Relaxed crystal structures

CuRh(SO4)2 (C2/m), relaxed in r2SCAN:
{"group": "C2/m", "cell": {"a": 7.917, "b": 5.244, "c": 6.67, "beta": 92.64}, "sites": [["Cu", "2a", 0, 0, 0], ["Rh", "2c", 0, 0, 0.5], ["S", "4i", 0.3461, 0, 0.2664], ["O", "4i", 0.241, 0, 0.0817], ["O", "4i", 0.2524, 0, 0.4526], ["O", "8j", 0.0417, 0.268, 0.7323]]}

CuMnFeO4 (P4122), relaxed in r2SCAN:
{"group": "P4_122", "cell": {"a": 5.659, "c": 9.276}, "sites": [["Cu", "4a", 0, 0.2434, 0], ["Mn", "4b", 0.5, 0.242, 0], ["Fe", "4c", 0.2589, 0.2589, 0.375], ["O", "8d", 0.9846, 0.2575, 0.2611], ["O", "8d", 0.5213, 0.2572, 0.2473]]}

CuMnFeO4 (P4122), relaxed in PBE0:
{"group": "P4_122", "cell": {"a": 5.667, "c": 9.354}, "sites": [["Cu", "4a", 0, 0.2432, 0], ["Mn", "4b", 0.5, 0.2427, 0], ["Fe", "4c", 0.2584, 0.2584, 0.375], ["O", "8d", 0.9845, 0.2584, 0.2622], ["O", "8d", 0.5223, 0.2579, 0.2495]]}

Cu2Fe3CrO8 (P2221), relaxed in r2SCAN:
{"group": "P222_1", "cell": {"a": 5.782, "b": 5.768, "c": 8.681}, "sites": [["Cu", "2c", 0, 0.248, 0.25], ["Cu", "2a", 0.2468, 0, 0], ["Cr", "2d", 0.5, 0.2478, 0.25], ["Fe", "2b", 0.2381, 0.5, 0], ["Fe", "4e", 0.2561, 0.2486, 0.6224], ["O", "4e", 0.9829, 0.252, 0.5122], ["O", "4e", 0.514, 0.253, 0.4838], ["O", "4e", 0.2545, 0.9795, 0.7407], ["O", "4e", 0.2551, 0.513, 0.7576]]}

Cu3CoFe8O16 (Pmna), relaxed in r2SCAN:
{"group": "Pmna", "cell": {"a": 5.816, "b": 11.688, "c": 8.623}, "sites": [["Cu", "2a", 0, 0, 0], ["Cu", "4h", 0, 0.251, 0.9735], ["Co", "2d", 0, 0.5, 0], ["Fe", "4g", 0.25, 0.1241, 0.25], ["Fe", "4g", 0.25, 0.3755, 0.25], ["Fe", "4h", 0, 0.1204, 0.608], ["Fe", "4h", 0, 0.3784, 0.6135], ["O", "4h", 0, 0.2512, 0.2536], ["O", "4h", 0, 0.2481, 0.727], ["O", "4h", 0, 0.0116, 0.2705], ["O", "4h", 0, 0.492, 0.255], ["O", "8i", 0.2272, 0.125, 0.0145], ["O", "8i", 0.2346, 0.3745, 0.0119]]}

Cu7MnFe10O24 (C2/m), relaxed in r2SCAN:
{"group": "C2/m", "cell": {"a": 10.648, "b": 17.15, "c": 5.74, "beta": 123.47}, "sites": [["Mn", "2a", 0, 0, 0], ["Cu", "2c", 0, 0, 0.5], ["Cu", "4e", 0.25, 0.25, 0], ["Cu", "8j", 0.2509, 0.0828, -0.0042], ["Fe", "4g", 0, 0.3334, 0], ["Fe", "4h", 0, 0.3314, 0.5], ["Fe", "4i", 0.3629, 0, 0.6101], ["Fe", "8j", 0.3605, 0.335, 0.6168], ["O", "8j", 0.0155, 0.0754, 0.2543], ["O", "8j", 0.0167, 0.2529, 0.2657], ["O", "8j", 0.0162, 0.4113, 0.2705], ["O", "4i", 0.2216, 0, 0.2017], ["O", "4i", 0.2564, 0, 0.7753], ["O", "8j", 0.2353, 0.3334, 0.2214], ["O", "8j", 0.2364, 0.3336, 0.7568]]}

Cu2Ni2Fe5O12 (C2/m), relaxed in r2SCAN:
{"group": "C2/m", "cell": {"a": 10.383, "b": 17.292, "c": 5.812, "beta": 124.72}, "sites": [["Ni", "2a", 0, 0, 0], ["Ni", "2c", 0, 0, 0.5], ["Ni", "4e", 0.25, 0.25, 0], ["Cu", "8j", 0.2486, 0.0831, 0.9941], ["Fe", "4g", 0, 0.3349, 0], ["Fe", "4h", 0, 0.3338, 0.5], ["Fe", "4i", 0.3557, 0, 0.6064], ["Fe", "8j", 0.3675, 0.3344, 0.6257], ["O", "8j", 0.014, 0.0747, 0.2503], ["O", "8j", -0.0023, 0.2529, 0.2465], ["O", "8j", 0.0165, 0.4128, 0.2685], ["O", "4i", 0.2241, 0, 0.2013], ["O", "4i", 0.2387, 0, 0.7586], ["O", "8j", 0.2394, 0.334, 0.2306], ["O", "8j", 0.238, 0.3344, 0.7548]]}

Cu2Ni2Fe5O12 (C2/m), relaxed in r2SCAN:
{"group": "C2/m", "cell": {"a": 10.331, "b": 17.537, "c": 5.916, "beta": 125.17}, "sites": [["Ni", "2a", 0, 0, 0], ["Ni", "2c", 0, 0, 0.5], ["Ni", "4e", 0.25, 0.25, 0], ["Cu", "8j", 0.2469, 0.0831, 0.996], ["Fe", "4g", 0, 0.3341, 0], ["Fe", "4h", 0, 0.3336, 0.5], ["Fe", "4i", 0.3586, 0, 0.6114], ["Fe", "8j", 0.3707, 0.3353, 0.6239], ["O", "8j", 0.006, 0.0767, 0.2471], ["O", "8j", -0.0032, 0.2548, 0.2462], ["O", "8j", 0.0052, 0.4132, 0.2571], ["O", "4i", 0.2232, 0, 0.2077], ["O", "4i", 0.2407, 0, 0.7677], ["O", "8j", 0.2402, 0.335, 0.2272], ["O", "8j", 0.2401, 0.3355, 0.7588]]}

Cu7Fe10TcO24 (C2/m), relaxed in r2SCAN:
{"group": "C2/m", "cell": {"a": 10.663, "b": 17.225, "c": 5.767, "beta": 123.12}, "sites": [["Tc", "2a", 0, 0, 0], ["Cu", "2c", 0, 0, 0.5], ["Cu", "4e", 0.25, 0.25, 0], ["Cu", "8j", 0.2546, 0.0831, 1.0005], ["Fe", "4g", 0, 0.3327, 0], ["Fe", "4h", 0, 0.3318, 0.5], ["Fe", "4i", 0.3657, 0, 0.6174], ["Fe", "8j", 0.3576, 0.3331, 0.6097], ["O", "8j", 0.0193, 0.0787, 0.2692], ["O", "8j", 0.0177, 0.2536, 0.2676], ["O", "8j", 0.016, 0.411, 0.2691], ["O", "4i", 0.2307, 0, 0.2138], ["O", "4i", 0.2567, 0, 0.7787], ["O", "8j", 0.2337, 0.3328, 0.2174], ["O", "8j", 0.236, 0.3335, 0.7561]]}

Cu12Fe17RuO40 (C2/m), relaxed in r2SCAN:
{"group": "C2/m", "cell": {"a": 30.195, "b": 5.734, "c": 8.897, "beta": 107.58}, "sites": [["Ru", "2a", 0, 0, 0], ["Cu", "4i", 0.1012, 0, 0.0985], ["Cu", "4e", 0.25, 0.25, 0], ["Cu", "8j", 0.0514, 0.2493, 0.7973], ["Cu", "8j", 0.8503, 0.2485, 0.6006], ["Fe", "4i", 0.1984, 0, 0.1968], ["Fe", "4i", 0.2987, 0, 0.3013], ["Fe", "4i", 0.399, 0, 0.4], ["Fe", "2d", 0, 0.5, 0.5], ["Fe", "4i", 0.9492, 0, 0.5857], ["Fe", "4i", 0.1507, 0, 0.785], ["Fe", "4i", 0.3494, 0, 0.9891], ["Fe", "4i", 0.5492, 0, 0.1915], ["Fe", "4i", 0.7497, 0, 0.3891], ["O", "8j", 0.9509, 0.2327, 0.9343], ["O", "8j", 0.1502, 0.2377, 0.1324], ["O", "8j", 0.3498, 0.2352, 0.3362], ["O", "8j", 0.5493, 0.2352, 0.5328], ["O", "8j", 0.7502, 0.2369, 0.7329], ["O", "4i", 0.0038, 0, 0.7756], ["O", "4i", 0.2035, 0, 0.9669], ["O", "4i", 0.403, 0, 0.1697], ["O", "4i", 0.6027, 0, 0.3652], ["O", "4i", 0.8036, 0, 0.5684], ["O", "4i", 0.0962, 0, 0.8437], ["O", "4i", 0.2965, 0, 0.0617], ["O", "4i", 0.4957, 0, 0.2562], ["O", "4i", 0.696, 0, 0.4585], ["O", "4i", 0.8962, 0, 0.6479]]}

CuMnFeO3 (P21/m), relaxed in r2SCAN:
{"group": "P2_1/m", "cell": {"a": 5.484, "b": 3.035, "c": 8.36, "beta": 103.83}, "sites": [["Cu", "2e", 0.7307, 0.75, 0.5037], ["Mn", "2e", 0.9487, 0.75, 0.1662], ["Fe", "2e", 0.4527, 0.25, 0.1623], ["O", "2e", 0.7312, 0.25, 0.0049], ["O", "2e", 0.6563, 0.75, 0.2788], ["O", "2e", 0.1791, 0.25, 0.2708]]}

Cu12Fe17OsO40 (C2/m), relaxed in r2SCAN:
{"group": "C2/m", "cell": {"a": 30.233, "b": 5.739, "c": 8.933, "beta": 107.68}, "sites": [["Os", "2a", 0, 0, 0], ["Cu", "4i", 0.1016, 0, 0.0974], ["Cu", "4e", 0.25, 0.25, 0], ["Cu", "8j", 0.0517, 0.2494, 0.7948], ["Cu", "8j", 0.85, 0.2484, 0.6008], ["Fe", "4i", 0.1988, 0, 0.1974], ["Fe", "4i", 0.2987, 0, 0.3012], ["Fe", "4i", 0.3987, 0, 0.3999], ["Fe", "2d", 0, 0.5, 0.5], ["Fe", "4i", 0.9487, 0, 0.5844], ["Fe", "4i", 0.151, 0, 0.7844], ["Fe", "4i", 0.3494, 0, 0.9902], ["Fe", "4i", 0.5494, 0, 0.196], ["Fe", "4i", 0.7496, 0, 0.3889], ["O", "8j", 0.9516, 0.2331, 0.9328], ["O", "8j", 0.1507, 0.2373, 0.1344], ["O", "8j", 0.3496, 0.2348, 0.3361], ["O", "8j", 0.5493, 0.2347, 0.5324], ["O", "8j", 0.7501, 0.2368, 0.7327], ["O", "4i", 0.0036, 0, 0.7779], ["O", "4i", 0.2035, 0, 0.9671], ["O", "4i", 0.4026, 0, 0.1698], ["O", "4i", 0.6031, 0, 0.3668], ["O", "4i", 0.8033, 0, 0.568], ["O", "4i", 0.0961, 0, 0.8403], ["O", "4i", 0.2963, 0, 0.0625], ["O", "4i", 0.4952, 0, 0.2576], ["O", "4i", 0.6961, 0, 0.4588], ["O", "4i", 0.8959, 0, 0.6453]]}

Cu12Fe17RuO40 (P-1), relaxed in r2SCAN:
{"group": "P-1", "cell": {"a": 15.354, "b": 5.754, "c": 8.86, "alpha": 90.01, "beta": 107.35, "gamma": 100.82}, "sites": [["Ru", "1a", 0, 0, 0], ["Cu", "2i", 0.2014, 0.1, 0.0981], ["Cu", "2i", 0.601, 0.2992, 0.3008], ["Cu", "1g", 0, 0.5, 0.5], ["Cu", "1d", 0.5, 0, 0], ["Cu", "2i", 0.103, 0.3012, 0.7966], ["Cu", "2i", 0.1042, 0.8003, 0.798], ["Cu", "2i", 0.6986, 0.0993, 0.6015], ["Fe", "2i", 0.4006, 0.1904, 0.1988], ["Fe", "2i", 0.8022, 0.3959, 0.4034], ["Fe", "1e", 0.5, 0.5, 0], ["Fe", "2i", 0.6996, 0.599, 0.6007], ["Fe", "2i", 0.9007, 0.9493, 0.5848], ["Fe", "2i", 0.3002, 0.151, 0.773], ["Fe", "2i", 0.701, 0.3547, 0.9785], ["Fe", "2i", 0.0966, 0.5498, 0.185], ["Fe", "2i", 0.5013, 0.748, 0.3745], ["O", "2i", 0.9012, 0.1805, 0.9365], ["O", "2i", 0.9015, 0.7208, 0.9345], ["O", "2i", 0.299, 0.387, 0.1563], ["O", "2i", 0.2996, 0.9158, 0.1354], ["O", "2i", 0.6993, 0.5897, 0.3621], ["O", "2i", 0.7003, 0.1185, 0.3418], ["O", "2i", 0.0986, 0.7847, 0.5324], ["O", "2i", 0.0993, 0.318, 0.5314], ["O", "2i", 0.4987, 0.9822, 0.739], ["O", "2i", 0.4985, 0.5123, 0.7589], ["O", "2i", 0.0088, 0.0034, 0.7753], ["O", "2i", 0.4038, 0.2034, 0.9612], ["O", "2i", 0.8031, 0.4064, 0.1675], ["O", "2i", 0.2053, 0.6045, 0.3592], ["O", "2i", 0.6033, 0.7992, 0.564], ["O", "2i", 0.1935, 0.0983, 0.8368], ["O", "2i", 0.592, 0.2997, 0.0338], ["O", "2i", 0.9875, 0.4942, 0.2322], ["O", "2i", 0.3926, 0.6924, 0.431], ["O", "2i", 0.7915, 0.895, 0.6405]]}

Cu12Fe17RuO40 (C2/m), relaxed in r2SCAN:
{"group": "C2/m", "cell": {"a": 30.334, "b": 5.774, "c": 8.745, "beta": 106.9}, "sites": [["Ru", "2a", 0, 0, 0], ["Fe", "4i", 0.1016, 0, 0.0966], ["Cu", "4e", 0.25, 0.25, 0], ["Cu", "8j", 0.0507, 0.2524, 0.8], ["Cu", "8j", 0.8503, 0.2511, 0.602], ["Fe", "4i", 0.2008, 0, 0.2015], ["Fe", "4i", 0.3002, 0, 0.3023], ["Fe", "4i", 0.3999, 0, 0.4036], ["Fe", "2d", 0, 0.5, 0.5], ["Fe", "4i", 0.9488, 0, 0.5877], ["Fe", "4i", 0.1506, 0, 0.7873], ["Fe", "4i", 0.3494, 0, 0.9878], ["Cu", "4i", 0.5491, 0, 0.1885], ["Fe", "4i", 0.7506, 0, 0.3893], ["O", "8j", 0.9509, 0.2315, 0.9506], ["O", "8j", 0.1507, 0.2364, 0.1339], ["O", "8j", 0.3496, 0.2366, 0.3343], ["O", "8j", 0.5504, 0.2395, 0.5371], ["O", "8j", 0.7498, 0.2359, 0.7331], ["O", "4i", 0.0034, 0, 0.7689], ["O", "4i", 0.2039, 0, 0.9668], ["O", "4i", 0.4026, 0, 0.1662], ["O", "4i", 0.6054, 0, 0.372], ["O", "4i", 0.8043, 0, 0.5683], ["O", "4i", 0.0971, 0, 0.8576], ["O", "4i", 0.2962, 0, 0.06], ["O", "4i", 0.4945, 0, 0.2643], ["O", "4i", 0.6972, 0, 0.4593], ["O", "4i", 0.8973, 0, 0.6654]]}
